Relaxed surfaces of FNTi (P4/mmm)

Miller indices refer to the conventional cell with roughly a = 2.9 Å, c = 4.0 Å. A slab's termination, or an adsorbate's site, needn't be the most stable one. Unless it was free, the lattice is the bulk crystal's, which may come from another functional.

A (001) slab (8 F, 8 N and 8 Ti atoms), relaxed in r2SCAN+rVV10:
24
Lattice="4.0352 0 0 0 4.0352 0 0 0 30.4381" pbc="T T F"
F 0 0 6.905
Ti 0 0 8.653
N 2.018 0 9.033
N 0 2.018 9.033
Ti 2.018 2.018 9.454
F 0 0 11.099
F 2.018 2.018 11.266
Ti 0 0 12.941
N 2.018 0 13.198
N 0 2.018 13.198
Ti 2.018 2.018 13.457
F 0 0 15.133
F 2.018 2.018 15.305
Ti 0 0 16.982
N 2.018 0 17.24
N 0 2.018 17.24
Ti 2.018 2.018 17.497
F 0 0 19.172
F 2.018 2.018 19.339
Ti 0 0 20.984
N 2.018 0 21.405
N 0 2.018 21.405
Ti 2.018 2.018 21.785
F 2.018 2.018 23.533

A (100) slab (12 F, 12 N and 12 Ti atoms), relaxed in r2SCAN+rVV10:
36
Lattice="2.8533 0 0 0 7.869 0 0 0 31.82" pbc="T T F"
F 0 0.111 6.569
Ti 0 0.108 8.315
N 1.427 1.471 8.908
N 1.427 6.616 8.907
F 0 4.043 9.775
Ti 0 2.112 10.189
Ti 0 5.974 10.189
F 0 0.109 10.576
N 1.427 2.2 11.617
N 1.427 5.886 11.616
F 0 0.109 13.056
Ti 0 2.087 13.056
F 0 4.043 13.118
Ti 0 5.999 13.057
N 1.427 2.071 14.481
N 1.427 6.015 14.48
F 0 0.109 15.912
Ti 0 2.076 15.91
F 0 4.043 15.908
Ti 0 6.01 15.91
N 1.427 2.081 17.34
N 1.427 6.005 17.339
F 0 0.108 18.702
Ti 0 2.064 18.763
F 0 4.043 18.764
Ti 0 6.022 18.764
N 1.427 1.952 20.204
N 1.427 6.134 20.203
F 0 4.043 21.244
Ti 0 2.039 21.631
Ti 0 6.047 21.631
F 0 0.108 22.045
N 1.427 2.681 22.913
N 1.427 5.406 22.912
Ti 0 4.043 23.505
F 0 4.045 25.251

A (110) slab (8 F, 8 N and 8 Ti atoms), relaxed in r2SCAN+rVV10:
24
Lattice="3.9345 0 0 0 4.0352 0 0 0 28.8233" pbc="T T F"
F 0 0 6.866
Ti 1.967 0 7.379
N 1.967 2.018 7.425
N 1.967 0 9.241
Ti 1.967 2.018 9.288
F 0 2.018 9.432
F 0 0 11.287
Ti 1.967 0 11.417
N 1.967 2.018 11.427
N 1.967 0 13.359
Ti 1.967 2.018 13.373
F 0 2.018 13.457
F 0 0 15.367
Ti 1.967 0 15.45
N 1.967 2.018 15.465
N 1.967 0 17.396
Ti 1.967 2.018 17.407
F 0 2.018 17.536
F 0 0 19.391
Ti 1.967 0 19.535
N 1.967 2.018 19.583
N 1.967 0 21.398
Ti 1.967 2.018 21.444
F 0 2.018 21.957

A (102) slab (20 F, 20 N and 20 Ti atoms), relaxed in r2SCAN+rVV10 with the first 28 atoms held:
60
Lattice="5.7067 0 0 0 6.9316 0 0 0 30.8962" pbc="T T F"
Ti 0 3.35 12.209
Ti 2.853 3.35 12.209
F 0 6.816 12.209
F 2.853 6.816 12.209
N 1.427 2.175 13.019
N 4.28 2.175 13.019
Ti 0 1.001 13.828
Ti 2.853 1.001 13.828
F 0 4.467 13.828
F 2.853 4.467 13.828
N 1.427 6.758 14.638
N 4.28 6.758 14.638
F 0 2.118 15.448
F 2.853 2.118 15.448
Ti 0 5.583 15.448
Ti 2.853 5.583 15.448
N 1.427 4.409 16.258
N 4.28 4.409 16.258
Ti 0 3.234 17.068
Ti 2.853 3.234 17.068
F 0 6.7 17.068
F 2.853 6.7 17.068
N 1.427 2.06 17.878
N 4.28 2.06 17.878
Ti 0 0.885 18.687
Ti 2.853 0.885 18.687
F 0 4.351 18.687
F 2.853 4.351 18.687
F 0 6.349 6.53
N 1.304 1.64 8.076
N 4.402 1.64 8.076
Ti 0 0.095 8.158
F 0 4.652 8.528
Ti 0 2.777 8.615
F 2.853 4.169 8.843
Ti 2.853 1.083 9.054
N 1.429 6.548 9.571
N 4.278 6.548 9.571
Ti 2.853 5.38 10.193
F 0 2.27 10.459
F 2.853 2.138 10.569
Ti 0 5.745 10.699
N 1.41 4.435 11.334
N 4.297 4.435 11.334
N 1.444 6.731 19.563
N 4.263 6.731 19.563
Ti 2.853 5.422 20.197
F 0 2.098 20.327
F 2.853 1.965 20.437
Ti 0 5.787 20.703
N 1.425 4.618 21.325
N 4.282 4.618 21.325
Ti 0 3.152 21.842
F 0 0.066 22.053
Ti 2.853 1.458 22.281
F 2.853 6.514 22.369
Ti 2.853 4.14 22.739
N 1.549 2.595 22.821
N 4.158 2.595 22.821
F 2.853 4.817 24.367

A (321) slab (28 F, 28 N and 28 Ti atoms), relaxed in r2SCAN+rVV10:
84
Lattice="5.6359 0 0 2.4619 14.6519 0 0 0 25.5617" pbc="T T F"
F 6.863 14.163 6.605
N 1.594 6.999 7.376
F 1.067 4.099 7.504
F 5.173 11.8 7.546
Ti 6.7 12.923 7.892
Ti 2.333 5.479 7.99
N 4.093 4.594 8.217
N 2.494 11.903 8.247
F 4.103 1.717 8.472
Ti 5.334 3.191 8.588
F 2.705 9.184 8.569
Ti 4.035 10.558 8.61
Ti 6.935 7.869 8.919
N 5.46 9.354 8.921
N 1.333 1.905 9.04
Ti 2.659 0.668 9.389
F 3.963 13.806 9.452
F 5.465 6.649 9.562
N 6.712 13.751 9.601
N 2.561 6.393 9.667
Ti 4.205 5.294 10.012
Ti 2.545 12.476 10.103
N 5.509 3.821 10.352
N 4.04 11.122 10.405
F 2.729 3.874 10.474
F 6.873 11.105 10.57
Ti 1.357 2.571 10.811
Ti 5.495 9.672 10.772
N 2.777 1.129 11.18
F 5.552 1.174 11.228
F 4.053 8.374 11.165
N 6.933 8.442 11.263
Ti 2.611 7.041 11.59
Ti 6.769 14.421 11.63
F 1.275 5.681 11.979
N 4.147 5.755 12.02
N 2.54 13.129 12.009
F 5.333 13.076 11.968
Ti 4.111 11.642 12.395
Ti 5.463 4.394 12.462
N 1.371 3.011 12.788
F 4.157 2.981 12.758
F 2.638 10.387 12.804
N 5.425 10.357 12.774
Ti 6.969 8.974 13.1
Ti 2.685 1.726 13.167
N 2.649 7.613 13.542
N 4.256 0.239 13.553
F 1.463 0.292 13.593
F 5.521 7.688 13.583
Ti 2.489 13.599 13.932
Ti 4.185 6.327 13.971
N 5.499 4.926 14.299
F 6.88 12.194 14.333
F 2.742 4.994 14.397
N 4.019 12.239 14.382
Ti 1.301 3.696 14.789
Ti 5.439 10.797 14.751
F 5.559 2.263 14.991
F 4.067 9.494 15.088
N 2.756 2.247 15.157
N 6.923 9.547 15.21
Ti 4.251 0.892 15.459
Ti 2.59 8.074 15.55
N 4.235 6.975 15.894
F 1.33 6.719 15.999
N 2.546 14.269 15.96
F 5.295 14.214 16.11
Ti 4.136 12.7 16.172
N 5.463 11.464 16.522
N 1.336 4.014 16.641
Ti 5.496 5.499 16.642
Ti 2.76 2.81 16.951
F 4.091 4.184 16.993
Ti 7.097 10.177 16.974
F 2.692 11.651 17.09
N 4.302 1.465 17.315
N 2.703 8.774 17.344
Ti 4.463 7.889 17.571
Ti 0.095 0.445 17.67
F 1.623 1.568 18.016
F 5.729 9.269 18.057
N 5.201 6.369 18.186
F 2.395 13.857 18.957

A (101) slab (14 F, 14 N and 14 Ti atoms), relaxed in r2SCAN+rVV10:
42
Lattice="5.6359 0 0 2.7467 4.9213 0 0 0 30.8691" pbc="T T F"
F 6.76 3.969 7.889
F 3.014 1.769 8.126
N 5.606 1.465 8.818
N 4.012 4.181 8.818
Ti 1.681 0.987 9.193
Ti 7.743 4.546 9.231
Ti 4.264 2.504 9.606
N 3.822 0.61 10.621
N 2.395 3.04 10.621
F 1.172 0.688 11.044
F 5.338 3.134 11.012
Ti 2.692 1.581 11.961
Ti 6.862 4.028 11.974
F 8.243 4.839 13.05
F 4.052 2.379 13.075
N 6.878 2.39 13.15
N 5.439 4.841 13.15
Ti 1.242 0.729 14.277
Ti 5.431 3.188 14.288
F 2.604 1.529 15.435
N 5.422 1.529 15.435
N 3.978 3.99 15.435
F 6.796 3.99 15.435
Ti 3.967 2.329 16.593
Ti 8.16 4.791 16.581
N 3.967 0.667 17.719
N 2.516 3.138 17.719
F 1.157 0.679 17.794
F 5.348 3.14 17.819
Ti 2.516 1.477 18.908
Ti 6.73 3.951 18.895
F 4.037 2.37 19.825
F 8.253 4.845 19.857
N 2.814 0.018 20.248
N 1.387 2.448 20.248
Ti 0.944 0.554 21.263
Ti 5.848 3.433 21.639
Ti 3.528 2.071 21.676
N 5.238 1.593 22.051
N 3.944 3.798 22.051
F 2.195 1.288 22.743
F 6.832 4.011 22.98

A (211) slab (20 F, 20 N and 20 Ti atoms), relaxed in r2SCAN+rVV10:
60
Lattice="5.6359 0 0 2.6043 9.3651 0 0 0 26.8381" pbc="T T F"
F 7.527 8.904 6.607
N 4.595 4.458 7.436
F 3.953 1.67 8.057
F 5.437 6.996 8.058
Ti 7.065 7.972 8.062
Ti 5.276 3.033 8.317
N 2.694 6.852 8.618
N 1.368 2.237 8.67
Ti 4.266 5.555 8.796
Ti 2.567 0.953 9.275
F 4.055 8.874 9.645
F 2.817 4.408 9.662
N 6.906 8.93 9.717
N 5.512 4.224 9.815
Ti 1.527 3.235 10.374
Ti 2.688 7.499 10.454
N 2.827 1.776 10.897
F 5.653 1.789 10.957
F 6.918 6.332 10.99
N 4.18 6.46 11.039
Ti 4.398 0.47 11.46
Ti 5.402 5.113 11.604
F 4.139 3.834 12.202
N 1.394 3.908 12.235
N 2.665 8.572 12.179
F 5.521 8.64 12.172
Ti 4.261 7.368 12.832
Ti 2.764 2.519 12.913
F 1.421 1.271 13.395
N 4.273 1.333 13.409
N 5.554 6.024 13.43
F 2.771 6.085 13.444
Ti 1.427 4.838 13.925
Ti 8.17 9.354 14.006
N 2.797 3.449 14.603
F 5.688 3.523 14.636
N 4.13 8.15 14.659
F 6.911 8.082 14.666
Ti 4.426 2.243 15.234
Ti 5.43 6.887 15.378
N 5.647 0.896 15.799
F 2.909 1.025 15.848
F 4.175 5.567 15.881
N 7 5.581 15.941
Ti 4.107 9.223 16.384
Ti 2.664 4.121 16.464
N 4.316 3.132 17.023
N 5.525 7.792 17.121
F 1.374 2.949 17.176
F 2.741 7.848 17.193
Ti 7.26 6.403 17.563
Ti 5.561 1.801 18.042
N 1.497 0.505 18.22
N 2.823 5.12 18.168
Ti 4.551 4.324 18.521
F 4.39 0.36 18.78
F 5.874 5.687 18.781
Ti 5.367 8.75 18.776
N 5.233 2.899 19.402
F 4.905 7.817 20.231

A (210) slab (20 F, 20 N and 20 Ti atoms), relaxed in r2SCAN+rVV10:
60
Lattice="6.3803 0 0 0 7.869 0 0 0 27.4605" pbc="T T F"
F 6.377 7.798 6.418
Ti 0.846 7.798 7.978
N 1.986 1.43 8.135
N 1.987 6.308 8.133
F 4.187 7.805 8.216
F 3.861 3.868 8.266
Ti 3.798 1.866 8.708
Ti 3.8 5.871 8.709
N 5.726 1.766 9.342
N 5.729 5.977 9.339
F 1.283 3.868 9.557
Ti 1.185 1.983 9.829
Ti 1.185 5.753 9.832
F 1.14 7.804 10.045
N 3.216 1.943 10.466
N 3.219 5.794 10.464
Ti 5.129 1.895 11.181
F 5.097 3.87 11.165
Ti 5.129 5.848 11.183
F 5.049 7.805 11.296
N 0.637 1.955 11.818
N 0.639 5.783 11.815
F 2.585 3.869 12.379
F 2.551 7.804 12.359
Ti 2.531 1.903 12.46
Ti 2.53 5.835 12.462
N 4.451 1.902 13.136
N 4.454 5.837 13.134
Ti 0.001 1.902 13.729
Ti 6.379 5.836 13.731
F 0.017 7.803 13.695
F 6.363 3.869 13.765
N 1.926 1.903 14.327
N 1.929 5.836 14.325
Ti 3.85 1.9 14.999
Ti 3.849 5.837 15.001
F 3.83 3.869 15.101
F 3.795 7.803 15.082
N 5.741 1.848 15.645
N 5.743 5.889 15.643
F 1.331 3.871 16.165
Ti 1.251 1.913 16.278
Ti 1.251 5.829 16.279
F 1.284 7.805 16.296
N 3.161 1.86 16.996
N 3.164 5.878 16.995
F 5.24 3.869 17.415
Ti 5.195 1.818 17.628
Ti 5.195 5.918 17.631
F 5.097 7.803 17.903
N 0.651 2.042 18.121
N 0.655 5.7 18.118
Ti 2.58 1.936 18.751
Ti 2.582 5.8 18.753
F 2.194 3.87 19.244
F 2.519 7.803 19.195
N 4.393 2.373 19.327
N 4.394 5.364 19.326
Ti 5.534 3.864 19.483
F 0.003 3.864 21.042

A (321) slab (14 F, 14 N and 14 Ti atoms), relaxed in r2SCAN+rVV10 with the first 15 atoms held:
42
Lattice="5.6359 0 0 -1.587 7.3259 0 0 0 25.1738" pbc="T T F"
F 0 1.111 10.841
N 2.818 1.111 10.841
Ti 2.676 7.083 11.229
F 1.302 5.729 11.617
N 4.12 5.729 11.617
Ti -0.071 4.375 12.005
N 1.373 3.021 12.393
F 4.191 3.021 12.393
Ti 2.818 1.667 12.781
F 1.445 0.313 13.169
N 4.263 0.313 13.169
Ti 4.12 6.285 13.557
N -0.071 4.931 13.945
F 2.747 4.931 13.945
Ti 1.373 3.577 14.333
F 0.843 4.401 7.125
N 3.902 4.308 7.941
F 4.353 1.529 8.14
Ti -0.224 3.144 8.273
N 1.567 2.166 8.542
Ti 2.231 4.57 8.456
F -0.162 6.688 8.809
Ti 2.782 0.739 8.994
N 2.562 6.307 9.284
Ti 4.318 5.435 9.704
N 0.006 3.902 9.965
F 2.786 3.874 10.221
Ti 1.363 2.451 10.556
F 0.011 2.198 14.691
N 2.809 2.262 14.801
Ti 4.239 0.895 15.087
N 4.133 6.875 15.5
F 1.357 6.845 15.619
Ti 0.053 5.414 15.842
N 1.362 4.136 16.197
Ti 2.864 2.918 16.56
F 4.189 4.282 16.587
N -1.043 6.837 16.725
N 4.231 1.589 17.03
F 1.595 2.016 17.843
Ti 0.004 0.926 17.906
F 5.279 0.392 19.563

A (221) slab (22 F, 22 N and 22 Ti atoms), relaxed in r2SCAN+rVV10:
66
Lattice="8.0705 0 0 2.0176 8.1236 0 0 0 25.4492" pbc="T T F"
F 8.12 1.003 6.421
F 8.036 4.049 7.739
F 3.995 4.225 7.734
Ti 7.9 2.108 7.796
N 2.188 2.023 7.925
N 6 2.005 7.93
Ti 4.025 2.339 8.079
N 1.938 5.677 8.922
N 5.981 5.668 8.925
Ti 8.151 5.707 8.888
Ti 4.127 5.794 8.924
F 7.978 7.616 9.025
F 4.011 7.675 9.037
N 8.036 1.441 9.635
Ti 6.062 1.373 9.749
Ti 1.971 1.463 9.66
N 4.032 1.558 9.781
F 1.978 3.289 10.362
F 6.084 3.272 10.361
Ti 2.025 5.224 10.748
N 4.045 5.225 10.731
N 8.079 5.221 10.721
Ti 6.072 5.195 10.75
F 2.044 7.148 11.229
F 6.062 7.158 11.229
N 6.065 0.851 11.75
N 2.022 0.86 11.782
Ti 4.01 0.908 11.768
Ti 8.069 0.895 11.782
F 4.038 2.828 12.235
F 8.075 2.823 12.192
N 2.018 4.715 12.725
Ti 4.032 4.72 12.723
N 6.053 4.715 12.725
Ti 8.074 4.71 12.726
F 8.068 6.601 13.214
F 4.031 6.607 13.257
Ti 2.019 0.411 13.668
Ti 6.078 0.398 13.681
N 8.066 0.446 13.667
N 4.023 0.455 13.699
F 1.991 2.281 14.22
F 6.044 2.271 14.221
Ti 2.011 4.206 14.701
N 4.027 4.208 14.728
Ti 6.034 4.234 14.699
N 8.061 4.205 14.718
F 2.057 6.14 15.087
F 6.021 6.157 15.088
N 8.074 7.871 15.669
Ti 6.044 8.057 15.7
Ti 2.064 7.966 15.789
N 4.069 7.989 15.814
F 4.127 1.813 16.424
F 8.095 1.755 16.412
Ti 7.979 3.636 16.526
N 2.097 3.752 16.527
N 6.124 3.762 16.524
Ti 3.955 3.722 16.561
Ti 8.08 7.09 17.37
N 1.848 7.406 17.525
N 6.106 7.425 17.519
F 8.11 5.204 17.715
F 4.07 5.38 17.71
Ti 4.205 7.321 17.653
F 1.968 0.303 19.028
